Relaxed structures: P42/mnm SnO2(100) on P213 RuSi(100)

3 cells of SnO2(100) on 2 of RuSi(100), with [010] along [010]; the film is strained by −1.1% and −2.2% in the plane and +2.0% along its normal. The learned potential PET-MAD placed the film on the substrate, for up to three pairs of terminations. DFT then relaxed up to 6 Å on each side of the interface, with the rest of the substrate held and the rest of the film rigid, and the same atoms of each slab alone.

The interface (48 O, 40 Ru, 40 Si and 24 Sn atoms), relaxed in r2SCAN+rVV10:
152
Lattice="4.7012 0 0 0 9.4023 0 0 0 56" pbc="T T F"
Ru 0.489 2.013 6.864
Si 2.884 2.802 6.896
Ru 0.489 6.714 6.864
Si 2.884 7.503 6.896
Si 0.423 4.338 7.592
Si 0.423 9.039 7.592
Ru 2.851 0.481 7.746
Ru 2.851 5.182 7.746
Si 4.277 1.938 9.086
Ru 1.84 2.915 9.079
Si 4.277 6.639 9.086
Ru 1.84 7.616 9.079
Si 1.954 0.434 9.96
Si 1.954 5.135 9.96
Ru 4.151 4.15 10.098
Ru 4.151 8.851 10.098
Ru 0.548 1.786 11.318
Ru 0.548 6.488 11.318
Si 2.766 2.766 11.47
Si 2.766 7.467 11.47
Si 0.413 4.288 12.29
Si 0.413 8.99 12.29
Ru 2.915 0.565 12.442
Ru 2.915 5.266 12.442
Ru 1.786 2.915 13.663
Ru 1.786 7.616 13.663
Si 4.288 1.938 13.815
Si 4.288 6.639 13.815
Si 1.938 0.413 14.641
Si 1.938 5.114 14.641
Ru 4.136 4.136 14.793
Ru 4.136 8.838 14.793
Ru 0.565 1.786 16.014
Ru 0.565 6.487 16.014
Si 2.763 2.763 16.166
Si 2.763 7.465 16.166
Si 0.413 4.288 16.991
Si 0.413 8.99 16.991
Ru 2.915 0.565 17.143
Ru 2.915 5.266 17.143
Ru 1.786 2.915 18.365
Ru 1.786 7.616 18.365
Si 4.288 1.938 18.517
Si 4.288 6.639 18.517
Si 1.938 0.413 19.342
Si 1.938 5.114 19.342
Ru 4.136 4.136 19.494
Ru 4.136 8.838 19.494
Ru 0.565 1.786 20.715
Ru 0.565 6.487 20.715
Si 2.763 2.763 20.867
Si 2.763 7.465 20.867
Si 0.413 4.288 21.693
Si 0.413 8.99 21.693
Ru 2.915 0.565 21.845
Ru 2.915 5.266 21.845
Ru 1.786 2.915 23.066
Ru 1.786 7.616 23.066
Si 4.288 1.938 23.218
Si 4.288 6.639 23.218
Si 1.939 0.413 24.05
Si 1.938 5.112 24.052
Ru 4.131 4.135 24.189
Ru 4.135 8.831 24.195
Ru 0.545 1.79 25.39
Ru 0.554 6.482 25.396
Si 2.742 2.778 25.563
Si 2.758 7.461 25.568
Si 0.418 4.276 26.385
Si 0.413 9 26.382
Ru 2.893 0.586 26.521
Ru 2.907 5.254 26.548
Ru 1.754 2.863 27.727
Ru 1.768 7.598 27.721
Si 4.268 1.977 27.944
Si 4.318 6.619 27.873
Si 1.621 0.518 28.645
Si 1.67 5.143 28.656
Ru 4.094 8.903 28.774
Ru 4.174 4.274 28.976
O 2.63 0.607 29.934
O 2.489 5.113 30.063
O 3.578 7.59 30.354
Sn 4.515 5.951 31.084
Sn 4.63 2.934 31.164
Sn 4.676 9.1 31.26
O 0.912 7.497 32.042
O 0.787 1.362 32.113
O 0.749 4.45 32.243
O 3.122 2.872 32.585
O 3.224 5.994 32.684
O 3.222 9.17 32.694
Sn 2.267 1.32 33.606
Sn 2.254 4.452 33.605
Sn 2.278 7.565 33.575
O 1.306 9.142 34.478
O 1.358 2.869 34.556
O 1.36 6.029 34.56
O 3.691 1.315 35.074
O 3.695 4.438 35.069
O 3.686 7.585 35.075
Sn 4.615 2.878 36.01
Sn 4.615 6.012 36.01
Sn 4.615 9.147 36.01
O 0.821 1.315 36.964
O 0.821 4.449 36.964
O 0.821 7.584 36.964
O 3.172 2.883 37.48
O 3.172 6.017 37.48
O 3.172 9.151 37.48
Sn 2.264 1.312 38.434
Sn 2.264 4.446 38.434
Sn 2.264 7.58 38.434
O 1.354 2.875 39.387
O 1.354 6.009 39.387
O 1.354 9.143 39.387
O 3.705 1.307 39.905
O 3.705 4.441 39.905
O 3.705 7.575 39.905
Sn 4.615 2.878 40.858
Sn 4.615 6.012 40.858
Sn 4.615 9.147 40.858
O 0.821 1.315 41.812
O 0.821 4.449 41.812
O 0.821 7.584 41.812
O 3.172 2.883 42.328
O 3.172 6.017 42.328
O 3.172 9.151 42.328
Sn 2.264 1.312 43.282
Sn 2.264 4.446 43.282
Sn 2.264 7.58 43.282
O 1.326 2.879 44.2
O 1.326 6.013 44.2
O 1.326 9.148 44.2
O 3.673 1.31 44.789
O 3.673 4.444 44.789
O 3.673 7.578 44.789
Sn 4.625 2.877 45.703
Sn 4.625 6.011 45.703
Sn 4.625 9.145 45.703
O 0.916 1.31 46.58
O 0.916 4.444 46.58
O 0.916 7.579 46.58
O 3.333 2.878 47.29
O 3.333 6.012 47.29
O 3.333 9.146 47.29
Sn 2.217 1.311 48.141
Sn 2.217 4.445 48.141
Sn 2.217 7.579 48.141
O 1.594 2.878 49.185
O 1.594 6.012 49.185
O 1.594 9.146 49.185

The strained slab of P42/mnm SnO2(100) alone (48 O and 24 Sn atoms), relaxed in r2SCAN+rVV10:
72
Lattice="4.7012 0 0 0 9.4023 0 0 0 33.6" pbc="T T F"
O 3.868 1.349 7.268
O 3.868 4.483 7.268
O 3.868 7.617 7.268
Sn 4.497 2.916 8.309
Sn 4.496 6.05 8.31
Sn 4.497 9.185 8.309
O 0.918 1.349 9.159
O 0.918 4.484 9.158
O 0.918 7.618 9.158
O 3.199 2.917 9.867
O 3.199 6.051 9.867
O 3.199 9.185 9.867
Sn 2.204 1.35 10.746
Sn 2.204 4.484 10.746
Sn 2.204 7.618 10.746
O 1.254 2.917 11.661
O 1.254 6.051 11.661
O 1.254 9.185 11.661
O 3.609 1.349 12.245
O 3.609 4.484 12.245
O 3.609 7.618 12.245
Sn 4.547 2.916 13.164
Sn 4.547 6.05 13.164
Sn 4.547 9.184 13.164
O 0.753 1.353 14.119
O 0.753 4.487 14.119
O 0.753 7.621 14.119
O 3.104 2.921 14.634
O 3.104 6.055 14.634
O 3.104 9.189 14.634
Sn 2.196 1.35 15.588
Sn 2.196 4.484 15.588
Sn 2.196 7.618 15.588
O 1.286 2.913 16.541
O 1.286 6.047 16.541
O 1.286 9.181 16.541
O 3.637 1.345 17.059
O 3.637 4.479 17.059
O 3.637 7.613 17.059
Sn 4.547 2.916 18.012
Sn 4.547 6.05 18.012
Sn 4.547 9.184 18.012
O 0.753 1.353 18.967
O 0.753 4.487 18.967
O 0.753 7.621 18.967
O 3.104 2.921 19.483
O 3.104 6.055 19.483
O 3.104 9.189 19.483
Sn 2.196 1.35 20.436
Sn 2.196 4.484 20.436
Sn 2.196 7.618 20.436
O 1.258 2.917 21.354
O 1.258 6.051 21.354
O 1.258 9.185 21.354
O 3.605 1.348 21.944
O 3.605 4.482 21.944
O 3.605 7.616 21.944
Sn 4.557 2.915 22.857
Sn 4.557 6.049 22.857
Sn 4.557 9.183 22.857
O 0.848 1.348 23.735
O 0.848 4.482 23.735
O 0.848 7.616 23.735
O 3.265 2.916 24.444
O 3.265 6.05 24.444
O 3.265 9.184 24.444
Sn 2.149 1.349 25.296
Sn 2.149 4.483 25.296
Sn 2.149 7.617 25.296
O 1.526 2.916 26.34
O 1.526 6.05 26.34
O 1.526 9.184 26.34
